Relaxed structures from a DFT study of interstitial Pt inside the layer in free-standing monolayer 2H-WSe2

They can include metastable forms and reference structures, such as a clean host or a free molecule. Learned potentials proposed many of the starting structures, and made any amorphous part.

A slab (PtSe72W36, charge +2), relaxed in r2SCAN+rVV10:
109
Lattice="19.7951 0 0 -9.8975 17.143 0 0 0 19" pbc="T T F"
Se 7.735 15.893 7.414
Se 16.529 1.977 7.937
Se 6.47 13.175 7.885
Se 9.979 13.322 7.937
Se 4.749 16.155 7.885
Se 13.161 1.924 7.967
Se 11.532 4.768 8.02
Se 14.843 4.784 7.997
Se -1.623 4.856 8.036
Se 1.676 4.916 8.044
Se -3.297 7.642 8.023
Se 9.897 7.6 8.02
Se 13.196 7.616 8.005
Se 4.915 10.426 7.999
Se 8.249 10.432 7.967
Se -4.926 10.464 8.023
Se -1.639 10.48 8.032
Se 1.635 10.465 8.032
Se 11.567 10.459 7.997
Se -6.502 13.306 8.036
Se -0.015 13.323 8.032
Se 3.22 13.286 7.958
Se -4.8 16.133 8.044
Se 1.591 16.183 7.999
Se 6.564 1.905 8.137
Se 9.871 1.914 8.051
Se 0.026 2.034 8.097
Se 4.933 4.728 8.137
Se 8.229 4.749 8.076
Se 3.316 7.635 8.077
Se 6.595 7.588 8.051
Se 0.004 7.666 8.063
Se -3.255 13.31 8.063
Se -8.121 16.145 8.097
Se -1.626 16.194 8.077
Se 3.203 1.847 8.335
Pt 9.327 16.81 8.975
W 8.134 14.276 9.41
W 6.535 17.046 9.41
W 13.152 0.012 9.629
W 14.838 2.842 9.617
W 6.588 11.38 9.629
W 9.882 11.426 9.618
W 4.89 14.25 9.566
W 9.923 0.006 9.717
W 11.553 2.862 9.683
W -1.661 2.985 9.708
W -3.306 5.739 9.684
W 9.901 5.714 9.706
W 13.195 5.718 9.675
W -1.66 8.601 9.712
W 1.658 8.602 9.732
W 4.968 8.588 9.717
W 8.257 8.572 9.683
W 11.552 8.565 9.675
W 14.835 8.563 9.686
W -6.579 11.407 9.685
W -3.277 11.401 9.712
W 0.004 11.429 9.708
W 3.293 11.427 9.673
W -8.14 14.209 9.708
W -1.617 14.275 9.732
W 1.647 14.278 9.674
W 4.965 2.864 9.849
W 8.255 2.854 9.756
W 6.602 5.719 9.756
W 0.008 5.793 9.759
W 3.312 5.777 9.79
W -4.874 14.25 9.759
W -3.236 17.119 9.791
W 1.618 3.287 9.89
W -6.24 16.898 9.891
W 1.361 0.784 9.999
Se 8.229 16.177 11.034
Se 16.515 1.814 11.209
Se 6.597 13.349 11.201
Se 9.831 13.393 11.209
Se 4.963 16.178 11.201
Se 13.224 1.896 11.319
Se 14.841 4.727 11.32
Se 4.964 10.511 11.35
Se 8.256 10.501 11.319
Se 11.516 10.486 11.32
Se 3.321 13.344 11.317
Se 9.942 1.912 11.389
Se -1.693 4.846 11.393
Se 8.277 4.777 11.405
Se 11.564 4.762 11.356
Se -3.323 7.63 11.363
Se 9.908 7.631 11.356
Se 13.188 7.612 11.352
Se -0.021 7.705 11.405
Se 3.334 7.71 11.417
Se 6.629 7.651 11.389
Se -4.949 10.447 11.364
Se -1.638 10.481 11.389
Se 1.666 10.511 11.379
Se -6.545 13.25 11.393
Se -3.233 13.269 11.405
Se 0.04 13.327 11.379
Se -1.551 16.172 11.418
Se 1.69 16.183 11.35
Se 3.279 1.89 11.511
Se 6.648 1.904 11.464
Se 4.975 4.802 11.464
Se -0.02 2.184 11.559
Se 1.67 5.036 11.586
Se -8.014 16.031 11.56
Se -4.699 16.068 11.586

A slab (PtSe72W36, charge +2, net moment 2 μB), relaxed in r2SCAN+rVV10:
109
Lattice="19.7951 0 0 -9.8975 17.143 0 0 0 19" pbc="T T F"
Se -1.642 4.956 7.736
Se 4.702 16.07 7.713
Se 6.65 1.923 7.832
Se 9.916 1.919 7.825
Se 13.196 1.898 7.835
Se 0.027 2.122 7.803
Se 4.992 4.796 7.833
Se 8.277 4.781 7.832
Se 11.563 4.77 7.836
Se 14.86 4.758 7.838
Se 1.701 4.907 7.786
Se 6.622 7.633 7.826
Se 9.911 7.629 7.831
Se 13.197 7.623 7.828
Se -3.318 7.668 7.832
Se 0.013 7.687 7.832
Se 3.329 7.662 7.829
Se -4.951 10.482 7.829
Se -1.654 10.485 7.822
Se 1.631 10.477 7.82
Se 4.936 10.463 7.826
Se 8.247 10.475 7.831
Se 11.545 10.483 7.836
Se -6.531 13.311 7.799
Se -3.271 13.315 7.834
Se -0.019 13.318 7.821
Se 3.222 13.271 7.823
Se 6.501 13.274 7.815
Se 8.03 16.084 7.807
Se -4.784 16.151 7.76
Se -1.616 16.188 7.824
Se 1.58 16.172 7.826
Se 16.55 1.838 7.908
Se 3.374 1.938 7.868
Se 9.878 13.352 7.856
Se -8.059 16.109 7.87
W 9.888 0.013 9.5
Pt 1.012 0.522 9.501
W 18.354 0.713 9.501
W 14.838 2.849 9.5
W 5.019 2.895 9.5
W 8.286 2.874 9.5
W 11.558 2.858 9.5
W 1.717 3.118 9.501
W -1.637 3.25 9.5
W 6.631 5.742 9.5
W 9.918 5.729 9.5
W 13.214 5.722 9.5
W -3.29 5.766 9.5
W 0.026 5.79 9.5
W 3.334 5.77 9.5
W -1.655 8.604 9.5
W 1.667 8.605 9.5
W 4.974 8.582 9.5
W 8.26 8.578 9.5
W 11.557 8.577 9.5
W 14.83 8.591 9.5
W -6.588 11.44 9.5
W -3.294 11.417 9.5
W -0.012 11.426 9.5
W 3.268 11.393 9.5
W 6.574 11.405 9.5
W 9.888 11.43 9.5
W -8.157 14.165 9.5
W 4.837 14.232 9.5
W 8.115 14.191 9.5
W -4.902 14.293 9.5
W -1.635 14.283 9.5
W 1.606 14.262 9.5
W 6.172 16.839 9.5
W -6.278 17.055 9.5
W -3.24 17.139 9.5
W 3.219 17.107 9.5
Se 16.549 1.838 11.093
Se 3.374 1.938 11.133
Se 9.878 13.352 11.145
Se -8.058 16.109 11.132
Se 6.65 1.923 11.168
Se 9.916 1.919 11.175
Se 13.196 1.898 11.165
Se 0.027 2.123 11.199
Se 4.992 4.796 11.168
Se 8.277 4.781 11.168
Se 11.563 4.77 11.164
Se 14.86 4.758 11.162
Se 1.702 4.907 11.215
Se 6.622 7.633 11.175
Se 9.911 7.629 11.169
Se 13.197 7.623 11.172
Se -3.318 7.668 11.169
Se 0.013 7.687 11.168
Se 3.329 7.662 11.172
Se -4.951 10.482 11.172
Se -1.654 10.486 11.178
Se 1.631 10.477 11.181
Se 4.936 10.463 11.174
Se 8.247 10.475 11.17
Se 11.546 10.483 11.164
Se -6.53 13.311 11.202
Se -3.271 13.315 11.166
Se -0.019 13.318 11.179
Se 3.222 13.271 11.177
Se 6.501 13.274 11.185
Se 8.029 16.084 11.194
Se -4.784 16.151 11.241
Se -1.616 16.188 11.176
Se 1.58 16.172 11.174
Se -1.643 4.957 11.264
Se 4.702 16.07 11.287

A slab (PtSe72W36), relaxed in r2SCAN+rVV10:
109
Lattice="19.7951 0 0 -9.8975 17.143 0 0 0 19" pbc="T T F"
Se 16.318 2.597 7.498
Se 0.179 2.007 7.784
Se 8.465 15.752 7.758
Se -1.615 5.076 7.88
Se -8.081 16.081 7.918
Se 3.374 1.907 8.012
Se 13.142 1.889 8.007
Se 1.693 4.849 8.022
Se 14.771 4.974 8.017
Se 4.832 16.027 7.994
Se 6.625 1.905 8.092
Se 9.88 1.901 8.087
Se 4.973 4.78 8.104
Se 8.25 4.77 8.129
Se 11.523 4.787 8.107
Se 3.317 7.649 8.13
Se 0.027 7.726 8.097
Se 13.171 7.68 8.133
Se -3.314 7.751 8.087
Se -4.946 10.502 8.141
Se -1.644 10.52 8.133
Se 1.649 10.487 8.147
Se 6.549 13.223 8.122
Se 9.944 13.193 8.1
Se -6.555 13.28 8.1
Se -3.281 13.327 8.122
Se -0.005 13.324 8.132
Se 3.263 13.263 8.132
Se -4.888 16.165 8.071
Se -1.643 16.175 8.102
Se 1.616 16.156 8.097
Pt 17.73 0.868 8.214
Se 6.605 7.614 8.159
Se 9.893 7.62 8.163
Se 4.942 10.441 8.163
Se 8.245 10.43 8.166
Se 11.556 10.445 8.155
W -1.671 3.149 9.399
W 14.8 2.962 9.548
W -9.761 17.026 9.459
W 1.682 2.89 9.612
W 11.547 2.846 9.729
W 4.958 2.85 9.737
W -3.277 5.804 9.673
W 0.002 5.773 9.69
W 8.257 14.174 9.717
W -8.213 14.27 9.713
W 6.454 16.808 9.673
W -6.584 17.125 9.673
W 3.32 17.109 9.699
W 6.612 0.001 9.759
W 9.888 0.003 9.76
W 8.254 2.853 9.775
W 3.302 5.724 9.756
W 6.601 5.702 9.802
W 9.896 5.705 9.804
W 13.176 5.763 9.767
W 8.247 8.547 9.838
W -4.958 8.606 9.801
W -1.646 8.615 9.781
W 1.662 8.589 9.803
W 4.949 8.55 9.828
W 11.546 8.569 9.833
W -6.593 11.423 9.811
W -3.294 11.446 9.808
W 0 11.439 9.816
W 3.289 11.398 9.827
W 6.59 11.38 9.828
W 9.913 11.373 9.822
W 4.899 14.233 9.783
W -4.936 14.283 9.767
W -1.647 14.29 9.792
W 1.642 14.266 9.791
Se -0.105 1.897 11.048
Se 16.516 1.879 11.015
Se 8.309 16.162 11.236
Se 3.243 1.899 11.335
Se 13.281 1.923 11.311
Se 1.616 4.721 11.348
Se -1.655 4.77 11.315
Se 14.885 4.752 11.325
Se -8.27 16.216 11.319
Se 6.587 1.902 11.426
Se 9.922 1.903 11.424
Se 4.926 4.732 11.431
Se 11.568 4.729 11.431
Se -3.292 7.624 11.426
Se -0.004 7.609 11.428
Se 6.604 13.32 11.442
Se 9.919 13.331 11.413
Se -6.603 13.36 11.434
Se -4.969 16.214 11.398
Se -1.648 16.206 11.442
Se 1.666 16.217 11.403
Se 8.249 4.737 11.463
Se 3.286 7.586 11.469
Se 6.593 7.584 11.494
Se 9.903 7.589 11.496
Se 13.21 7.615 11.479
Se 4.94 10.447 11.501
Se -4.941 10.493 11.481
Se -1.651 10.487 11.477
Se 1.635 10.467 11.491
Se 8.252 10.453 11.502
Se 11.564 10.47 11.5
Se 3.275 13.309 11.477
Se -3.304 13.358 11.461
Se -0.005 13.35 11.473
Se 4.872 16.143 11.487

A slab (PtSe72W36, net moment 2 μB), relaxed in r2SCAN+rVV10:
109
Lattice="19.7951 0 0 -9.8975 17.143 0 0 0 19" pbc="T T F"
Se 16.293 2.522 7.535
Se 8.672 15.707 7.552
Se 0.152 1.991 7.754
Se -1.625 5.004 7.826
Se -8.027 16.089 7.825
Pt 17.702 0.699 7.906
Se 3.383 1.909 7.936
Se 1.695 4.832 7.938
Se 6.63 1.906 8.031
Se 9.876 1.907 8.049
Se 13.114 1.889 7.997
Se 4.976 4.778 8.026
Se 14.754 4.922 7.979
Se 3.317 7.645 8.033
Se -3.317 7.709 8.01
Se 0.02 7.699 8.004
Se -1.644 10.505 8.047
Se 1.646 10.489 8.048
Se 9.987 13.173 7.983
Se -6.53 13.271 8.01
Se -3.271 13.322 8.046
Se 6.545 13.267 8.003
Se 4.821 16.116 7.976
Se -4.87 16.166 8.002
Se -1.64 16.179 8.046
Se 8.25 4.77 8.064
Se 11.515 4.782 8.056
Se 6.606 7.617 8.066
Se 9.895 7.618 8.084
Se 13.172 7.66 8.063
Se 8.249 10.438 8.06
Se 11.569 10.435 8.064
Se -4.937 10.482 8.058
Se 4.941 10.455 8.053
Se -0.003 13.33 8.059
Se 3.265 13.299 8.054
Se 1.604 16.176 8.052
W -1.684 3.056 9.34
W -9.741 17.014 9.341
W 1.694 2.882 9.541
W 14.782 2.935 9.557
W 0.007 5.747 9.604
W -3.287 5.769 9.61
W 8.283 14.187 9.566
W -8.195 14.268 9.612
W -6.566 17.131 9.602
W 6.614 0.002 9.7
W 9.874 0.003 9.72
W 4.959 2.853 9.668
W 8.243 2.86 9.722
W 11.526 2.862 9.703
W 3.301 5.723 9.669
W 6.597 5.712 9.723
W 9.887 5.715 9.741
W 13.163 5.759 9.716
W -4.953 8.589 9.723
W -1.646 8.595 9.691
W 1.66 8.583 9.702
W 4.95 8.564 9.725
W 8.244 8.561 9.743
W -6.585 11.415 9.723
W -3.29 11.433 9.725
W 0.001 11.43 9.726
W 3.291 11.405 9.723
W 6.593 11.407 9.708
W 9.92 11.376 9.719
W -4.927 14.276 9.69
W -1.647 14.284 9.725
W 1.635 14.276 9.727
W 4.919 14.265 9.698
W 6.344 16.994 9.701
W 3.267 17.126 9.696
W 11.547 8.571 9.753
Se -0.09 1.854 10.976
Se 16.507 1.939 11.065
Se 8.286 16.185 11.068
Se -1.644 4.733 11.22
Se -8.268 16.21 11.22
Se 3.252 1.898 11.269
Se 13.23 1.929 11.313
Se 1.621 4.722 11.27
Se 14.869 4.769 11.291
Se -3.284 7.606 11.346
Se 0.001 7.595 11.332
Se 6.634 13.347 11.32
Se 9.918 13.347 11.296
Se -6.601 13.352 11.347
Se -4.968 16.203 11.33
Se 6.576 1.905 11.367
Se 9.894 1.909 11.386
Se 4.922 4.745 11.352
Se 8.234 4.756 11.399
Se 11.547 4.755 11.39
Se 3.289 7.598 11.37
Se 6.587 7.607 11.401
Se 9.891 7.613 11.416
Se 13.207 7.627 11.409
Se -4.937 10.482 11.397
Se -1.645 10.469 11.387
Se 1.645 10.462 11.39
Se 4.95 10.469 11.389
Se 8.244 10.477 11.393
Se 11.561 10.479 11.411
Se -3.303 13.34 11.386
Se -0.004 13.331 11.398
Se 3.294 13.308 11.381
Se -1.663 16.193 11.388
Se 1.626 16.199 11.378
Se 4.833 16.124 11.465

A slab (PtSe72W36), relaxed in r2SCAN+rVV10:
109
Lattice="19.7951 0 0 -9.8975 17.143 0 0 0 19" pbc="T T F"
Se 7.713 15.88 7.4
Se 6.463 13.173 7.9
Se 4.743 16.15 7.9
Se 13.165 1.928 7.989
Se 16.542 1.967 7.963
Se 11.533 4.767 8.043
Se 14.856 4.792 8.024
Se -1.627 4.892 8.043
Se 9.896 7.601 8.043
Se 13.2 7.619 8.031
Se -3.291 7.659 8.044
Se 4.914 10.422 8.022
Se 8.252 10.434 7.989
Se -4.91 10.463 8.044
Se 11.579 10.466 8.023
Se -6.476 13.288 8.044
Se 3.217 13.284 7.98
Se 9.976 13.335 7.96
Se 1.587 16.185 8.022
Se 9.863 1.912 8.074
Se -0.012 2.043 8.146
Se 8.22 4.744 8.1
Se 1.668 4.908 8.079
Se 3.308 7.632 8.102
Se 6.588 7.583 8.074
Se 0.007 7.673 8.091
Se -1.63 10.487 8.056
Se 1.637 10.468 8.056
Se -3.249 13.311 8.09
Se -0.013 13.325 8.055
Se -8.133 16.113 8.141
Se -4.812 16.132 8.079
Se -1.633 16.191 8.102
Se 6.547 1.898 8.16
Se 4.918 4.719 8.16
Se 3.175 1.832 8.363
Pt 9.309 16.796 8.951
W 8.126 14.271 9.419
W 6.529 17.035 9.419
W 13.151 0.011 9.645
W 14.849 2.841 9.634
W 6.586 11.381 9.646
W 9.886 11.435 9.634
W 4.889 14.25 9.582
W 9.916 0.004 9.739
W 11.549 2.861 9.702
W -1.678 3.048 9.73
W 9.898 5.713 9.725
W 13.197 5.717 9.695
W -3.293 5.769 9.708
W -4.949 8.571 9.709
W -1.658 8.612 9.737
W 4.962 8.583 9.739
W 8.253 8.568 9.702
W 11.551 8.567 9.695
W -6.548 11.405 9.708
W -3.268 11.4 9.737
W 0.01 11.434 9.733
W 3.293 11.426 9.695
W -8.103 14.166 9.728
W 1.646 14.28 9.695
W 8.244 2.849 9.776
W 6.59 5.712 9.776
W 0.003 5.805 9.785
W 3.302 5.777 9.815
W 1.657 8.609 9.757
W -4.868 14.243 9.784
W -1.613 14.272 9.757
W -3.243 17.113 9.814
W 4.942 2.852 9.869
W 1.598 3.256 9.914
W -6.279 16.897 9.913
W 1.296 0.748 10.037
Se 8.186 16.153 11.085
Se 16.525 1.789 11.204
Se 6.6 13.354 11.214
Se 9.813 13.409 11.206
Se 4.969 16.178 11.215
Se 13.231 1.9 11.331
Se 14.851 4.729 11.332
Se 8.261 10.505 11.331
Se 11.522 10.493 11.332
Se 3.323 13.346 11.335
Se 9.936 1.912 11.406
Se 8.27 4.773 11.42
Se 11.564 4.761 11.372
Se -1.698 4.881 11.436
Se -3.319 7.646 11.39
Se 6.625 7.646 11.406
Se 9.907 7.631 11.372
Se 13.19 7.613 11.367
Se -0.018 7.713 11.429
Se 3.33 7.707 11.441
Se -4.935 10.445 11.39
Se -1.629 10.488 11.416
Se 1.671 10.516 11.403
Se 4.967 10.511 11.368
Se -6.523 13.232 11.432
Se -3.227 13.27 11.429
Se 0.046 13.331 11.403
Se -1.557 16.171 11.441
Se 1.69 16.187 11.367
Se 3.26 1.881 11.524
Se 6.632 1.9 11.485
Se 4.963 4.792 11.485
Se -0.066 2.184 11.571
Se 1.661 5.026 11.6
Se -8.039 15.994 11.571
Se -4.714 16.067 11.6

A slab (PtSe72W36, charge +1, net moment 1 μB), relaxed in r2SCAN+rVV10:
109
Lattice="19.7951 0 0 -9.8975 17.143 0 0 0 19" pbc="T T F"
Se 7.724 15.887 7.407
Se 6.464 13.172 7.893
Se 4.744 16.153 7.893
Se 13.162 1.927 7.98
Se 16.532 1.973 7.951
Se 11.531 4.767 8.033
Se 14.847 4.79 8.011
Se -1.628 4.878 8.038
Se 9.895 7.6 8.033
Se 13.196 7.617 8.021
Se -3.296 7.65 8.036
Se 4.913 10.423 8.011
Se 8.25 10.433 7.98
Se -4.919 10.462 8.036
Se -1.637 10.483 8.047
Se 1.635 10.466 8.045
Se 11.573 10.46 8.011
Se -6.486 13.292 8.038
Se -0.015 13.324 8.045
Se 3.218 13.285 7.971
Se 9.976 13.328 7.95
Se 1.587 16.184 8.011
Se 6.554 1.901 8.148
Se 9.866 1.913 8.063
Se 0.001 2.035 8.121
Se 4.924 4.723 8.149
Se 8.223 4.746 8.088
Se 1.667 4.912 8.063
Se 3.31 7.633 8.09
Se 6.59 7.586 8.063
Se 0.004 7.671 8.077
Se -3.252 13.309 8.077
Se -8.133 16.124 8.12
Se -4.809 16.129 8.062
Se -1.631 16.192 8.09
Se 3.186 1.839 8.347
Pt 9.314 16.802 8.964
W 8.126 14.273 9.415
W 6.528 17.041 9.415
W 13.149 0.01 9.638
W 14.842 2.845 9.627
W 6.584 11.38 9.638
W 9.886 11.428 9.627
W 4.89 14.25 9.574
W 9.918 0.005 9.729
W 11.549 2.861 9.694
W -1.671 3.025 9.718
W 9.898 5.713 9.716
W 13.194 5.717 9.687
W -3.304 5.754 9.699
W -1.66 8.605 9.727
W 1.656 8.605 9.746
W 4.964 8.585 9.729
W 8.253 8.569 9.694
W 11.549 8.566 9.687
W 14.84 8.567 9.7
W -6.566 11.403 9.698
W -3.274 11.401 9.726
W 0.006 11.431 9.722
W 3.292 11.426 9.686
W -8.113 14.182 9.718
W -1.616 14.273 9.746
W 1.645 14.279 9.685
W 8.248 2.851 9.766
W 6.594 5.715 9.766
W 0.003 5.802 9.773
W 3.306 5.776 9.803
W -4.87 14.243 9.772
W -3.241 17.116 9.802
W 4.952 2.858 9.858
W 1.603 3.271 9.901
W -6.262 16.894 9.901
W 1.33 0.766 10.012
Se 8.211 16.168 11.056
Se 16.517 1.802 11.206
Se 6.597 13.351 11.209
Se 9.82 13.401 11.206
Se 4.964 16.178 11.209
Se 13.226 1.898 11.325
Se 14.843 4.729 11.329
Se 8.258 10.503 11.325
Se 11.518 10.488 11.329
Se 3.322 13.345 11.326
Se 9.937 1.911 11.398
Se 8.272 4.774 11.413
Se 11.562 4.761 11.365
Se -1.697 4.866 11.419
Se -3.323 7.638 11.379
Se 6.625 7.648 11.398
Se 9.905 7.63 11.365
Se 13.187 7.612 11.362
Se -0.02 7.71 11.419
Se 3.331 7.707 11.43
Se -4.943 10.445 11.379
Se -1.634 10.484 11.404
Se 1.668 10.513 11.392
Se 4.964 10.51 11.36
Se -6.532 13.239 11.418
Se -3.23 13.269 11.419
Se 0.042 13.329 11.392
Se -1.556 16.172 11.429
Se 1.688 16.185 11.36
Se 3.268 1.885 11.517
Se 6.638 1.902 11.474
Se 4.967 4.796 11.474
Se -0.044 2.178 11.563
Se 1.663 5.029 11.593
Se -8.032 16.014 11.563
Se -4.71 16.067 11.592

A slab (PtSe72W36, charge +1, net moment 1 μB), relaxed in r2SCAN+rVV10:
109
Lattice="19.7951 0 0 -9.8975 17.143 0 0 0 19" pbc="T T F"
Se -1.639 4.944 7.739
Se 4.686 16.064 7.715
Se 6.657 1.923 7.833
Se 9.915 1.918 7.828
Se 13.193 1.895 7.836
Se 0.032 2.1 7.806
Se 4.996 4.801 7.834
Se 8.279 4.784 7.832
Se 11.564 4.772 7.838
Se 14.861 4.755 7.84
Se 1.705 4.891 7.793
Se 6.624 7.639 7.829
Se 9.912 7.635 7.833
Se 13.197 7.626 7.83
Se -3.316 7.662 7.833
Se 0.015 7.676 7.833
Se 3.329 7.66 7.827
Se -4.95 10.483 7.829
Se -1.655 10.48 7.824
Se 1.629 10.47 7.822
Se 4.934 10.463 7.825
Se 8.247 10.486 7.834
Se 11.544 10.493 7.839
Se -6.533 13.319 7.812
Se -3.27 13.314 7.832
Se -0.023 13.311 7.822
Se 3.213 13.264 7.821
Se 6.496 13.28 7.824
Se 8 16.082 7.801
Se -4.784 16.16 7.775
Se -1.615 16.182 7.821
Se 1.573 16.166 7.827
Se 16.544 1.832 7.909
Se 3.397 1.952 7.86
Se 9.878 13.366 7.85
Se -8.052 16.118 7.863
W 9.884 0.007 9.5
Pt 1.002 0.506 9.501
W 18.349 0.698 9.5
W 14.835 2.845 9.5
W 5.029 2.899 9.5
W 8.289 2.878 9.5
W 11.559 2.858 9.5
W 1.742 3.09 9.501
W -1.633 3.234 9.5
W 6.636 5.746 9.5
W 9.919 5.733 9.5
W 13.215 5.723 9.5
W -3.287 5.76 9.5
W 0.027 5.782 9.5
W 3.336 5.776 9.5
W -4.962 8.592 9.5
W -1.652 8.597 9.5
W 1.667 8.597 9.5
W 4.97 8.583 9.5
W 8.262 8.587 9.5
W 11.556 8.584 9.5
W -6.583 11.44 9.5
W -3.294 11.418 9.5
W -0.013 11.42 9.5
W 3.266 11.39 9.5
W 6.566 11.407 9.5
W 9.887 11.447 9.5
W -8.174 14.191 9.5
W 4.814 14.231 9.5
W 8.126 14.201 9.5
W -4.887 14.294 9.5
W -1.635 14.279 9.5
W 1.6 14.254 9.5
W 6.161 16.834 9.5
W -6.3 17.08 9.5
W -3.224 17.134 9.5
W 3.208 17.103 9.5
Se 16.543 1.832 11.091
Se 3.397 1.952 11.14
Se -8.051 16.117 11.138
Se 6.657 1.923 11.168
Se 9.916 1.918 11.173
Se 13.193 1.895 11.164
Se 0.031 2.101 11.195
Se 4.996 4.801 11.167
Se 8.279 4.783 11.168
Se 11.564 4.771 11.162
Se 14.861 4.754 11.16
Se 1.705 4.891 11.208
Se 6.624 7.639 11.172
Se 9.912 7.635 11.168
Se 13.197 7.626 11.17
Se -3.316 7.662 11.167
Se 0.015 7.676 11.167
Se 3.329 7.66 11.174
Se -4.95 10.483 11.172
Se -1.655 10.48 11.176
Se 1.629 10.47 11.179
Se 4.934 10.463 11.175
Se 8.247 10.486 11.167
Se 11.544 10.493 11.162
Se -6.533 13.318 11.188
Se -3.27 13.314 11.168
Se -0.023 13.311 11.179
Se 3.213 13.264 11.18
Se 6.496 13.28 11.176
Se 9.878 13.366 11.15
Se 8 16.082 11.199
Se -4.784 16.16 11.226
Se -1.615 16.182 11.179
Se 1.573 16.166 11.173
Se -1.639 4.944 11.261
Se 4.686 16.064 11.285

A slab (PtSe72W36, charge +1, net moment 1 μB), relaxed in r2SCAN+rVV10:
109
Lattice="19.7951 0 0 -9.8975 17.143 0 0 0 19" pbc="T T F"
Se -1.682 5.014 7.546
Se 14.842 4.763 7.635
Se 1.672 4.869 7.634
Se 13.174 7.629 7.643
Se -3.333 7.709 7.621
Se 0.016 7.713 7.631
Se -1.65 10.519 7.634
Se 1.652 10.5 7.638
Se 4.795 16.093 7.573
Se 16.59 1.833 7.733
Se 6.579 1.9 7.734
Se 9.886 1.914 7.67
Se 13.206 1.898 7.652
Se -0.039 2.199 7.662
Se 4.951 4.728 7.708
Se 8.239 4.752 7.687
Se 11.538 4.76 7.657
Se 3.327 7.644 7.663
Se 6.608 7.606 7.674
Se 9.89 7.617 7.669
Se -4.962 10.512 7.652
Se 4.959 10.47 7.667
Se 8.259 10.479 7.698
Se 11.535 10.493 7.696
Se -3.294 13.342 7.699
Se -0.01 13.345 7.651
Se 3.265 13.298 7.657
Se 6.566 13.298 7.69
Se 8.163 16.107 7.722
Se -4.876 16.15 7.722
Se -1.646 16.198 7.69
Se 1.608 16.186 7.658
Se -6.585 13.371 7.763
Se 9.932 13.379 7.815
Se 3.263 1.838 7.866
Se -8.307 16.274 8.252
W 9.901 0.01 9.34
W 11.556 2.852 9.323
W 14.86 2.856 9.3
W -1.645 3.304 9.301
W 9.899 5.713 9.334
W 13.201 5.718 9.306
W -3.33 5.817 9.292
W 0 5.839 9.314
W 3.309 5.756 9.346
W -1.658 8.628 9.297
W 1.663 8.62 9.312
W 4.966 8.579 9.335
W 8.247 8.56 9.346
W 11.544 8.564 9.334
W 14.821 8.604 9.303
W -3.288 11.421 9.33
W 0.003 11.443 9.315
W 3.288 11.411 9.326
W -1.625 14.283 9.349
W 1.632 14.275 9.325
W 4.878 14.251 9.345
W 6.301 16.886 9.346
W 3.263 17.118 9.322
W 18.54 0.785 9.385
W 4.951 2.857 9.407
W 8.258 2.856 9.364
W 1.612 3.129 9.41
W 6.598 5.714 9.357
W -6.579 11.41 9.362
W 6.584 11.408 9.358
W 9.893 11.411 9.392
W 8.158 14.197 9.414
W -4.885 14.27 9.432
W -3.254 17.127 9.403
W -8.151 14.148 9.572
W -6.304 16.971 9.563
Pt 1.21 0.666 10.193
Se 16.576 1.851 10.892
Se 9.926 1.913 11.012
Se 13.223 1.908 10.975
Se 4.948 4.787 11.036
Se 8.262 4.77 11.016
Se 11.563 4.762 10.982
Se 14.854 4.766 10.961
Se 6.6 7.619 11.016
Se 9.903 7.607 11.005
Se 13.2 7.611 10.982
Se -3.327 7.699 10.967
Se -0.001 7.726 10.978
Se 3.309 7.67 10.996
Se 8.232 10.443 11.032
Se 11.557 10.439 11.027
Se -4.927 10.453 11.004
Se -1.635 10.49 10.989
Se 1.642 10.492 10.994
Se 4.932 10.462 11.011
Se -3.22 13.279 11.037
Se 0.013 13.322 11.005
Se 3.247 13.291 11.005
Se -1.579 16.179 11.034
Se 1.625 16.182 10.997
Se 6.629 1.914 11.057
Se -1.696 5.04 11.051
Se 1.649 4.97 11.063
Se -6.466 13.19 11.132
Se 6.504 13.275 11.053
Se 9.848 13.281 11.105
Se 4.772 16.103 11.098
Se 8.097 16.108 11.065
Se 3.307 1.897 11.151
Se -0.145 2.358 11.222
Se -4.71 16.094 11.205
Se -7.888 15.838 11.454
